Relaxed surfaces of Ca3WO6 (R-3)

Miller indices refer to the conventional cell with roughly a = 9.4 Å, c = 11.1 Å. A slab's termination, or an adsorbate's site, needn't be the most stable one. Unless it was free, the lattice is the bulk crystal's, which may come from another functional.

A (01-12) slab with H added as an adsorbate (12 Ca, 1 H, 24 O and 4 W atoms, net moment 1 μB), relaxed in r2SCAN+U with the first 13 atoms held:
41
Lattice="6.5264 0 0 0 9.3598 0 0 0 22.9374" pbc="T T F"
O 6.41 8.363 6.335
O 3.447 3.673 6.39
Ca 4.66 7.037 6.612
Ca 5.752 3.694 6.679
O 5.618 1.571 6.891
O 2.592 6.279 6.961
Ca 3.37 1.53 7.266
W 6.189 0.029 7.817
O 4.255 8.816 7.818
O 1.067 4.076 7.868
W 2.87 4.694 7.893
O 1.454 0.613 8.024
O 4.821 5.259 7.977
Ca 2.367 7.906 8.767
O 3.267 3.06 8.966
O 0.065 7.826 8.957
O 5.78 0.989 9.534
Ca 0.022 5.552 9.5
O 2.465 5.656 9.526
Ca 1.138 2.323 9.714
Ca 4.45 2.412 10.772
O 3.186 8.326 10.845
O 6.351 3.737 10.924
Ca 5.575 8.511 10.923
O 5.521 6.226 11.445
Ca 3.22 6.142 11.633
O 2.155 1.683 11.68
O 4.559 0.729 12.395
O 4.148 4.108 12.447
W 2.721 9.332 12.423
O 0.733 8.76 12.47
W 5.936 4.727 12.643
O 1.347 5.308 12.653
Ca 2.245 3.28 13.285
Ca 6.351 1.098 13.546
O 0.006 3.239 13.635
O 2.998 7.905 13.565
Ca 0.939 7.087 13.88
O 5.675 5.789 14.092
O 2.11 1.125 14.318
H 2.606 0.71 15.027

A (01-12) slab with H added as an adsorbate (12 Ca, 1 H, 24 O and 4 W atoms, net moment 1 μB), relaxed in r2SCAN+U with the first 13 atoms held:
41
Lattice="6.5264 0 0 0 9.3598 0 0 0 22.9374" pbc="T T F"
O 6.41 8.363 6.335
O 3.447 3.673 6.39
Ca 4.66 7.037 6.612
Ca 5.752 3.694 6.679
O 5.618 1.571 6.891
O 2.592 6.279 6.961
Ca 3.37 1.53 7.266
W 6.189 0.029 7.817
O 4.255 8.816 7.818
O 1.067 4.076 7.868
W 2.87 4.694 7.893
O 1.454 0.613 8.024
O 4.821 5.259 7.977
Ca 2.369 7.921 8.791
O 3.3 3.081 8.953
O 0.062 7.823 8.96
O 5.776 0.979 9.545
Ca 0.033 5.556 9.509
O 2.435 5.667 9.517
Ca 1.144 2.312 9.656
Ca 4.444 2.395 10.79
O 3.102 8.393 10.907
Ca 5.568 8.507 10.933
O 6.472 3.601 11.183
O 2.298 1.598 11.401
O 5.445 6.261 11.354
Ca 3.167 6.162 11.641
O 4.041 4.087 12.346
W 2.718 0.026 12.525
O 4.528 0.654 12.52
O 0.772 8.77 12.485
W 5.841 4.838 12.621
O 1.323 5.392 12.664
Ca 2.07 3.262 12.951
O 3.054 7.855 13.51
Ca 6.355 1.02 13.685
O 2.109 1.112 13.962
O 6.434 3.217 14.025
Ca 1.012 7.058 13.951
O 5.709 5.764 14.177
H 6.244 3.674 14.849

A (01-12) slab with H added as an adsorbate (12 Ca, 1 H, 24 O and 4 W atoms, net moment 1 μB), relaxed in r2SCAN+U with the first 13 atoms held:
41
Lattice="6.5264 0 0 0 9.3598 0 0 0 22.9374" pbc="T T F"
O 6.41 8.363 6.335
O 3.447 3.673 6.39
Ca 4.66 7.037 6.612
Ca 5.752 3.694 6.679
O 5.618 1.571 6.891
O 2.592 6.279 6.961
Ca 3.37 1.53 7.266
W 6.189 0.029 7.817
O 4.255 8.816 7.818
O 1.067 4.076 7.868
W 2.87 4.694 7.893
O 1.454 0.613 8.024
O 4.821 5.259 7.977
Ca 2.366 7.903 8.787
O 3.289 3.069 8.96
O 0.071 7.836 8.958
Ca 6.525 5.562 9.521
O 2.442 5.663 9.508
O 5.792 0.964 9.567
Ca 1.13 2.365 9.633
Ca 4.502 2.435 10.763
O 6.398 3.731 10.929
O 3.076 8.343 10.961
Ca 5.592 8.453 10.958
O 5.447 6.259 11.356
O 2.327 1.61 11.457
Ca 3.21 6.023 11.611
O 4.074 3.995 12.368
W 2.691 0.105 12.451
O 0.865 8.731 12.534
O 4.53 0.499 12.605
W 5.907 4.698 12.647
O 1.371 5.272 12.741
Ca 2.18 3.232 13.243
O 3.112 7.659 13.612
O 6.471 3.09 13.664
Ca 6.354 1.018 13.828
Ca 0.988 6.963 13.949
H 4.006 7.376 13.855
O 2.181 0.993 14.036
O 5.603 5.869 14.041

A (01-12) slab with H added as an adsorbate (12 Ca, 1 H, 24 O and 4 W atoms, net moment 1 μB), relaxed in r2SCAN+U with the first 13 atoms held:
41
Lattice="6.5264 0 0 0 9.3598 0 0 0 22.9374" pbc="T T F"
O 6.41 8.363 6.335
O 3.447 3.673 6.39
Ca 4.66 7.037 6.612
Ca 5.752 3.694 6.679
O 5.618 1.571 6.891
O 2.592 6.279 6.961
Ca 3.37 1.53 7.266
W 6.189 0.029 7.817
O 4.255 8.816 7.818
O 1.067 4.076 7.868
W 2.87 4.694 7.893
O 1.454 0.613 8.024
O 4.821 5.259 7.977
Ca 2.378 7.923 8.808
O 3.283 3.069 8.951
O 0.065 7.823 8.967
Ca 0.029 5.557 9.478
O 2.461 5.671 9.52
O 5.78 0.955 9.554
Ca 1.156 2.303 9.683
Ca 4.423 2.369 10.764
O 6.348 3.704 10.843
O 3.153 8.375 10.93
Ca 5.593 8.501 10.954
O 2.289 1.603 11.512
O 5.586 6.233 11.515
Ca 3.235 6.085 11.633
O 4.108 4.058 12.37
W 5.984 4.615 12.539
O 0.807 8.783 12.48
O 4.55 0.625 12.57
W 2.748 9.348 12.564
O 1.413 5.241 12.686
Ca 2.283 3.188 13.225
O 3.066 7.758 13.507
Ca 6.41 1.054 13.723
O 6.511 3.225 13.676
Ca 0.956 7.001 13.829
O 2.176 1.007 14.067
O 5.567 5.879 14.246
H 4.71 6.32 14.191

A (01-12) slab with H added as an adsorbate (12 Ca, 1 H, 24 O and 4 W atoms, net moment 1 μB), relaxed in r2SCAN+U with the first 13 atoms held:
41
Lattice="6.5264 0 0 0 9.3598 0 0 0 22.9374" pbc="T T F"
O 6.41 8.363 6.335
O 3.447 3.673 6.39
Ca 4.66 7.037 6.612
Ca 5.752 3.694 6.679
O 5.618 1.571 6.891
O 2.592 6.279 6.961
Ca 3.37 1.53 7.266
W 6.189 0.029 7.817
O 4.255 8.816 7.818
O 1.067 4.076 7.868
W 2.87 4.694 7.893
O 1.454 0.613 8.024
O 4.821 5.259 7.977
Ca 2.376 7.924 8.81
O 3.291 3.08 8.958
O 0.071 7.831 8.968
O 5.785 0.969 9.547
Ca 0.014 5.56 9.485
O 2.442 5.67 9.517
Ca 1.143 2.335 9.678
Ca 4.468 2.382 10.777
O 6.363 3.744 10.929
O 3.13 8.324 10.977
Ca 5.609 8.501 10.981
O 5.501 6.201 11.419
O 2.298 1.701 11.496
Ca 3.208 6.073 11.595
W 2.729 0.071 12.498
O 4.61 0.688 12.475
O 4.156 4.087 12.464
O 0.772 8.696 12.55
W 5.942 4.706 12.63
O 1.341 5.258 12.659
Ca 2.239 3.177 13.223
O 6.509 3.208 13.635
O 3.179 7.589 13.616
Ca 6.375 1.028 13.696
Ca 1.027 7.012 13.934
H 4.072 7.329 13.887
O 5.661 5.861 14.043
O 2.187 0.979 14.065

A (01-12) slab with H added as an adsorbate (12 Ca, 1 H, 24 O and 4 W atoms, net moment 1 μB), relaxed in r2SCAN+U with the first 13 atoms held:
41
Lattice="6.5264 0 0 0 9.3598 0 0 0 22.9374" pbc="T T F"
O 6.41 8.363 6.335
O 3.447 3.673 6.39
Ca 4.66 7.037 6.612
Ca 5.752 3.694 6.679
O 5.618 1.571 6.891
O 2.592 6.279 6.961
Ca 3.37 1.53 7.266
W 6.189 0.029 7.817
O 4.255 8.816 7.818
O 1.067 4.076 7.868
W 2.87 4.694 7.893
O 1.454 0.613 8.024
O 4.821 5.259 7.977
Ca 2.378 7.923 8.809
O 3.283 3.068 8.95
O 0.065 7.824 8.967
Ca 0.03 5.56 9.481
O 2.462 5.671 9.521
O 5.779 0.957 9.552
Ca 1.156 2.302 9.682
Ca 4.423 2.369 10.762
O 6.345 3.704 10.836
O 3.154 8.374 10.926
Ca 5.586 8.505 10.951
O 2.292 1.606 11.509
O 5.596 6.236 11.532
Ca 3.24 6.086 11.639
O 4.11 4.058 12.369
W 5.988 4.604 12.538
O 0.8 8.795 12.463
O 4.545 0.622 12.571
W 2.743 9.348 12.56
O 1.416 5.232 12.682
Ca 2.287 3.181 13.227
O 3.045 7.755 13.499
Ca 6.405 1.047 13.729
O 6.517 3.208 13.666
Ca 0.931 7.001 13.796
O 2.172 1.003 14.065
O 5.582 5.839 14.261
H 4.703 6.235 14.254

A (01-12) slab (12 Ca, 24 O and 4 W atoms), relaxed in r2SCAN+U with the first 13 atoms held:
40
Lattice="6.5264 0 0 0 9.3598 0 0 0 22.9374" pbc="T T F"
O 6.41 8.363 6.335
O 3.447 3.673 6.39
Ca 4.66 7.037 6.612
Ca 5.752 3.694 6.679
O 5.618 1.571 6.891
O 2.592 6.279 6.961
Ca 3.37 1.53 7.266
W 6.189 0.029 7.817
O 4.255 8.816 7.818
O 1.067 4.076 7.868
W 2.87 4.694 7.893
O 1.454 0.613 8.024
O 4.821 5.259 7.977
Ca 2.369 7.917 8.791
O 3.289 3.071 8.954
O 0.062 7.825 8.965
Ca 0.021 5.549 9.497
O 2.463 5.667 9.525
O 5.777 0.96 9.553
Ca 1.146 2.318 9.679
Ca 4.447 2.365 10.755
O 6.343 3.722 10.883
O 3.129 8.376 10.908
Ca 5.571 8.493 10.938
O 2.303 1.612 11.48
O 5.53 6.216 11.47
Ca 3.224 6.125 11.642
O 4.14 4.07 12.412
O 0.771 8.782 12.458
W 2.722 9.348 12.54
O 4.525 0.607 12.566
W 5.931 4.653 12.618
O 1.338 5.227 12.616
Ca 2.223 3.153 13.168
O 6.501 3.111 13.544
O 3.003 7.763 13.471
Ca 6.366 0.988 13.755
Ca 0.936 7.005 13.825
O 2.147 1.009 14.044
O 5.712 5.679 14.101
